Relaxed structures: Fm-3m Au(111) on P21/m PbTi3O7(001)

7 cells of Au(111) on 2 of PbTi3O7(001), with [12-3] along [1-10]; the film is strained by −1.0% and −1.1% in the plane and +1.6% along its normal. The learned potential PET-MAD placed the film on the substrate, for up to three pairs of terminations. DFT then relaxed up to 6 Å on each side of the interface, with the rest of the substrate held and the rest of the film rigid, and the same atoms of each slab alone.

The interface (Au35O56Pb8Ti24), relaxed in r2SCAN+rVV10:
123
Lattice="3.8079 6.5848 0 -3.8079 6.5848 0 0 0 46.08" pbc="T T F"
O -2.853 7.474 6.862
O 0.955 7.474 6.862
O 0.955 3.872 7.341
O 0.955 10.457 7.341
Ti -2.852 5.826 7.589
Ti 0.956 5.826 7.589
O -0.95 5.766 7.882
O 2.858 5.766 7.882
Ti 0.956 2.302 8.139
Ti 0.956 8.887 8.139
O -0.95 1.983 8.721
O -0.95 8.568 8.721
O -2.853 6.561 9.348
O 0.954 6.561 9.348
Ti -0.949 6.417 9.758
Ti 2.859 6.417 9.758
O 0.954 2.863 10.139
O 0.954 9.448 10.139
O -0.948 4.82 10.471
O -0.948 11.405 10.471
Ti -0.954 2.895 10.605
Ti -0.954 9.48 10.605
O -0.953 7.525 11.268
O 2.855 7.525 11.268
O -0.952 3.151 12.428
O -0.952 9.736 12.428
Pb 0.952 4.875 12.679
Pb 0.952 11.46 12.679
Ti -0.952 7.86 13.21
Ti 2.856 7.86 13.21
O -2.856 8.067 13.497
O 0.952 8.067 13.497
O -0.952 6.071 13.698
O 2.856 6.071 13.698
O 0.952 4.048 14.867
O 0.952 10.633 14.867
O -0.952 2.053 15.068
O -0.952 8.638 15.068
Ti 0.952 2.26 15.355
Ti 0.952 8.844 15.355
Pb -0.952 5.244 15.886
Pb 2.856 5.244 15.886
O -2.856 6.969 16.137
O 0.952 6.968 16.137
O 0.952 2.64 17.311
O 0.952 9.225 17.311
Ti -2.856 7.252 17.935
Ti 0.952 7.252 17.935
O -2.856 5.335 18.223
O 0.952 5.335 18.223
O -0.952 7.33 18.339
O 2.856 7.33 18.339
Ti 0.952 3.701 18.904
Ti 0.952 10.285 18.904
O -0.952 3.442 19.365
O -0.952 10.027 19.365
O -2.856 8.203 19.813
O 0.952 8.203 19.813
Ti -0.952 7.944 20.275
Ti 2.856 7.944 20.275
O 0.952 4.314 20.839
O 0.952 10.899 20.839
O -0.952 6.31 20.955
O 2.856 6.31 20.955
Ti -0.952 4.393 21.243
Ti -0.952 10.977 21.243
O -0.957 2.412 21.858
O -0.951 8.995 21.862
O -0.92 4.653 23.035
O -0.967 11.229 23.045
Pb 0.979 6.309 23.512
Pb -2.838 6.254 23.578
Ti -0.937 2.764 23.778
Ti -0.962 9.337 23.78
O 0.96 2.966 24.093
O 0.951 9.583 24.06
O -0.926 7.58 24.364
O 2.867 7.596 24.38
O -0.95 3.59 25.547
O -0.955 10.099 25.617
O -2.852 5.532 25.841
Ti 0.95 3.74 25.905
O 0.935 5.62 25.895
Ti 0.961 10.258 25.869
Pb -0.787 7.159 26.714
Pb 2.949 7.225 26.752
O 1.034 8.765 26.971
O 0.825 2.48 27.173
Au 0.452 2.885 29.455
Au -1.741 4.776 29.475
Au 0.972 5.7 29.5
Au 1.503 8.554 29.507
Au -0.645 10.422 29.513
Au 3.686 6.61 29.57
Au -1.193 7.565 29.621
Au -1.143 3.185 31.881
Au 1.557 4.122 31.923
Au 2.087 6.958 31.941
Au -2.807 7.902 31.946
Au -0.066 8.847 31.95
Au -0.615 5.998 31.971
Au 0.479 11.653 31.965
Au -0.587 1.64 34.321
Au -0.043 4.462 34.321
Au 2.677 5.403 34.321
Au -2.219 6.344 34.321
Au 0.501 7.284 34.321
Au -1.675 9.166 34.321
Au 1.045 10.106 34.321
Au 0.501 2.892 36.734
Au -1.675 4.773 36.734
Au 1.045 5.714 36.734
Au 3.765 6.655 36.734
Au -1.131 7.595 36.734
Au 1.589 8.536 36.734
Au -0.587 10.417 36.734
Au -1.129 3.21 39.207
Au 1.591 4.15 39.207
Au -0.585 6.032 39.207
Au 2.135 6.972 39.207
Au -2.761 7.913 39.207
Au -0.041 8.854 39.207
Au 0.503 11.676 39.207

The strained slab of Fm-3m Au(111) alone (Au35), relaxed in r2SCAN+rVV10:
35
Lattice="3.8079 6.5848 0 -3.8079 6.5848 0 0 0 23.04" pbc="T T F"
Au 0.498 2.875 6.691
Au -1.678 4.757 6.691
Au 1.042 5.697 6.691
Au 3.762 6.638 6.691
Au -1.134 7.579 6.69
Au 1.586 8.519 6.691
Au -0.59 10.401 6.691
Au -1.125 3.194 9.133
Au 1.595 4.135 9.133
Au -0.581 6.016 9.133
Au 2.139 6.957 9.133
Au -2.757 7.897 9.133
Au -0.037 8.838 9.133
Au 0.507 11.66 9.133
Au -0.573 1.636 11.522
Au -0.029 4.458 11.522
Au 2.691 5.399 11.522
Au -2.204 6.339 11.522
Au 0.515 7.28 11.522
Au -1.66 9.161 11.522
Au 1.059 10.102 11.522
Au -0.028 0.066 13.934
Au 0.516 2.888 13.934
Au -1.66 4.769 13.934
Au 1.06 5.71 13.934
Au -1.116 7.591 13.934
Au 1.604 8.532 13.934
Au -0.572 10.413 13.934
Au -1.114 3.206 16.407
Au 1.606 4.146 16.407
Au -0.57 6.027 16.407
Au 2.15 6.968 16.407
Au -2.746 7.909 16.407
Au -0.026 8.85 16.407
Au 0.518 11.672 16.407

The interface (Au35O56Pb8Ti24), relaxed in r2SCAN+rVV10:
123
Lattice="3.8079 6.5848 0 -3.8079 6.5848 0 0 0 46.08" pbc="T T F"
O -0.954 7.757 6.948
O 2.854 7.757 6.948
Pb 0.947 2.668 7.201
Pb 0.947 9.253 7.201
O -0.954 4.562 8.108
O -0.954 11.147 8.108
Ti -0.957 6.394 8.154
Ti 2.851 6.394 8.154
O -2.86 6.572 8.445
O 0.948 6.572 8.445
O 0.948 2.515 9.512
O 0.948 9.1 9.512
O -0.955 7.141 9.971
O 2.852 7.141 9.971
Ti -2.859 7.363 10.238
Ti 0.949 7.363 10.238
Pb -0.955 3.824 10.359
Pb -0.955 10.409 10.359
O -2.86 5.472 10.961
O 0.949 5.472 10.961
O -2.859 7.718 12.132
O 0.949 7.718 12.132
Ti -2.856 5.727 12.753
Ti 0.952 5.727 12.753
O 0.952 3.81 13.042
O 0.952 10.395 13.042
O -0.952 5.806 13.157
O 2.856 5.806 13.157
Ti 0.952 2.176 13.722
Ti 0.952 8.76 13.722
O -0.952 1.917 14.183
O -0.952 8.502 14.183
O -2.856 6.678 14.632
O 0.952 6.678 14.632
Ti -0.952 6.419 15.093
Ti 2.856 6.419 15.093
O 0.952 2.789 15.658
O 0.952 9.374 15.658
O -0.952 4.785 15.773
O -0.952 11.37 15.773
Ti -0.952 2.868 16.062
Ti -0.952 9.453 16.062
O -0.952 7.479 16.686
O 2.856 7.479 16.686
O -0.952 3.151 17.86
O -0.952 9.736 17.86
Pb 0.952 4.875 18.11
Pb 0.952 11.46 18.11
Ti -0.952 7.86 18.641
Ti 2.856 7.86 18.641
O -2.856 8.067 18.928
O 0.952 8.067 18.928
O -0.952 6.071 19.13
O 2.856 6.071 19.13
O 0.952 4.048 20.298
O 0.952 10.633 20.298
O -0.952 2.053 20.5
O -0.952 8.638 20.5
Ti 0.952 2.26 20.787
Ti 0.952 8.844 20.787
Pb -0.952 5.244 21.318
Pb 2.856 5.244 21.318
O -2.856 6.969 21.568
O 0.952 6.968 21.568
O 0.957 2.625 22.744
O 0.951 9.209 22.741
Ti -2.856 7.244 23.377
Ti 0.954 7.245 23.376
O -2.869 5.319 23.605
O 0.969 5.32 23.617
O -0.952 7.282 23.796
O 2.857 7.293 23.804
Ti 0.967 3.704 24.298
Ti 0.944 10.291 24.295
O -0.947 3.557 24.737
O -0.948 10.108 24.763
O -2.858 8.142 25.248
O 0.955 8.148 25.237
Ti -0.95 7.811 25.769
Ti 2.852 7.805 25.776
O 0.96 4.269 26.233
O 0.952 10.874 26.212
Ti -0.947 4.277 26.539
O -0.945 6.217 26.527
O 2.838 6.219 26.542
Ti -0.943 10.855 26.596
O -0.975 2.502 27.141
O -0.929 9.051 27.156
Au -1.055 5.545 29.344
Au 1.157 3.745 29.43
Au 1.679 6.516 29.4
Au -0.479 8.383 29.438
Au 0.031 11.264 29.356
Au -1.577 2.751 29.452
Au -3.184 7.458 29.464
Au -0.457 4.04 31.834
Au -2.625 5.909 31.838
Au 0.077 6.863 31.803
Au 2.8 7.795 31.829
Au -2.095 8.748 31.827
Au 0.631 9.684 31.807
Au 2.272 4.981 31.854
Au 0.119 2.488 34.209
Au -2.057 4.37 34.209
Au 0.663 5.311 34.209
Au 3.383 6.251 34.209
Au -1.513 7.192 34.209
Au 1.207 8.133 34.209
Au -0.969 10.014 34.209
Au -1.512 2.8 36.622
Au 1.208 3.74 36.622
Au -0.968 5.622 36.622
Au 1.752 6.562 36.622
Au -3.144 7.503 36.622
Au -0.424 8.444 36.622
Au 0.12 11.266 36.622
Au -0.422 4.058 39.095
Au 2.298 4.999 39.095
Au -2.598 5.939 39.095
Au 0.122 6.88 39.095
Au 2.842 7.821 39.095
Au -2.054 8.761 39.095
Au 0.666 9.702 39.095
